Relaxed structures: I4/mmm In(110) on P6/mmm NbAu2(10-11)

4 cells of In(110) on 2 of NbAu2(10-11), with [1-10] along [1-210]; the film is strained by +3.1% and −0.6% in the plane and −2.2% along its normal. The learned potential PET-MAD placed the film on the substrate, for up to three pairs of terminations. DFT then relaxed up to 6 Å on each side of the interface, with the rest of the substrate held and the rest of the film rigid, and the same atoms of each slab alone.

The interface (Au24In20Nb12), relaxed in r2SCAN+rVV10:
56
Lattice="4.6504 0 0 0 9.7348 0 0 0 38.4" pbc="T T F"
Au 0.002 4.682 7.574
Au 2.327 9.55 7.574
Au 0 1.139 8.109
Nb 2.324 2.896 8.127
Au 2.326 6.006 8.109
Nb 4.649 7.763 8.127
Au 4.649 3.182 9.881
Au 2.324 8.049 9.881
Nb 2.324 1.331 10.175
Nb 4.649 6.198 10.175
Au 2.324 4.349 10.545
Au 4.649 9.217 10.545
Au 0 1.625 12.126
Au 2.325 6.493 12.126
Nb 0 4.605 12.476
Nb 2.325 9.473 12.476
Au 2.325 2.727 12.853
Au 0 7.594 12.853
Au 0 0.081 14.361
Au 2.325 4.949 14.361
Nb 4.65 3.109 14.681
Nb 2.326 7.977 14.681
Au 2.325 1.172 15.124
Au 0 6.039 15.124
Au 2.303 3.363 16.644
Au 0.022 8.231 16.643
Nb 0.002 1.521 17.001
Nb 2.323 6.389 17.001
Au 4.623 4.471 17.397
Au 2.352 9.338 17.396
Au 2.303 1.774 18.999
Au 0.021 6.644 18.997
Nb 2.289 4.864 19.086
Nb 0.036 9.729 19.086
Au 4.605 2.966 19.744
Au 2.37 7.837 19.745
In 2.979 0.467 21.434
In 4.003 5.333 21.428
In 1.792 3.288 21.714
In 0.537 8.152 21.72
In 1.144 0.947 23.839
In 1.148 5.812 23.853
In 3.652 3.304 24.036
In 3.29 8.173 24.027
In 3.47 0.903 26.2
In 1.145 3.337 26.2
In 3.471 5.771 26.2
In 1.145 8.204 26.2
In 1.146 0.897 28.482
In 3.471 3.331 28.482
In 1.146 5.765 28.482
In 3.471 8.198 28.482
In 3.471 0.903 30.789
In 1.146 3.337 30.789
In 3.471 5.77 30.789
In 1.146 8.204 30.789

The strained slab of I4/mmm In(110) alone (In20), relaxed in r2SCAN+rVV10:
20
Lattice="4.6504 0 0 0 9.7348 0 0 0 22.4" pbc="T T F"
In 3.47 0.714 6.643
In 1.145 3.148 6.643
In 3.47 5.582 6.643
In 1.145 8.015 6.643
In 1.145 0.712 8.985
In 3.47 3.146 8.985
In 1.145 5.58 8.985
In 3.47 8.014 8.985
In 3.471 0.713 11.2
In 1.145 3.146 11.2
In 3.471 5.58 11.2
In 1.145 8.014 11.2
In 1.146 0.706 13.481
In 3.471 3.14 13.481
In 1.146 5.574 13.481
In 3.471 8.008 13.481
In 3.471 0.712 15.788
In 1.146 3.146 15.788
In 3.471 5.579 15.788
In 1.146 8.013 15.788
